Relaxed crystal structures

ScCu3Ga2 (P6/mmm), relaxed in r2SCAN:
{"group": "P6/mmm", "cell": {"a": 8.797, "c": 3.975}, "sites": [["Sc", "1a", 0, 0, 0], ["Sc", "2d", "1/3", "2/3", 0.5], ["Cu", "6l", 0.1825, 0.365, 0], ["Cu", "3f", 0.5, 0, 0], ["Ga", "6k", 0.314, 0, 0.5]]}

ScTi2Co3 (P4/mmm), no spin, relaxed in r2SCAN:
{"group": "P4/mmm", "cell": {"a": 2.937, "c": 9.47}, "sites": [["Sc", "1a", 0, 0, 0], ["Ti", "2g", 0, 0, 0.3392], ["Co", "1d", 0.5, 0.5, 0.5], ["Co", "2h", 0.5, 0.5, 0.1989]]}

ScTi2Co3 (P4/mmm), relaxed in PBEsol:
{"group": "P4/mmm", "cell": {"a": 2.962, "c": 9.15}, "sites": [["Sc", "1a", 0, 0, 0], ["Ti", "2g", 0, 0, 0.3376], ["Co", "1d", 0.5, 0.5, 0.5], ["Co", "2h", 0.5, 0.5, 0.1922]]}
